Relaxed crystal structures

Sc2(SeO3)3 (P63/m), relaxed in r2SCAN:
{"group": "P6_3/m", "cell": {"a": 8.188, "c": 7.668}, "sites": [["Sc", "4f", "1/3", "2/3", 0.0448], ["Se", "6h", 0.3016, 0.0316, 0.25], ["O", "6h", 0.1275, 0.5093, 0.25], ["O", "12i", 0.168, 0.7491, 0.578]]}

Sr3Ga2O6 (P21), relaxed in r2SCAN:
{"group": "P2_1", "cell": {"a": 11.047, "b": 4.853, "c": 7.282, "beta": 79.56}, "sites": [["Sr", "2a", 0.2238, 0.03, 0.7164], ["Sr", "2a", 0.1416, 0.5075, 0.3297], ["Sr", "2a", 0.3832, 0.0082, 0.148], ["Ga", "2a", 0.0047, 0.0413, 0.1418], ["Ga", "2a", 0.5134, 0.0823, 0.6335], ["O", "2a", 0.1539, -0.0049, 0.2213], ["O", "2a", 0.8749, -0.0259, 0.332], ["O", "2a", -0.0076, 0.4278, 0.1039], ["O", "2a", 0.6448, -0.0355, 0.731], ["O", "2a", 0.3996, 0.1883, 0.8396], ["O", "2a", 0.5822, 0.4006, 0.5101]]}
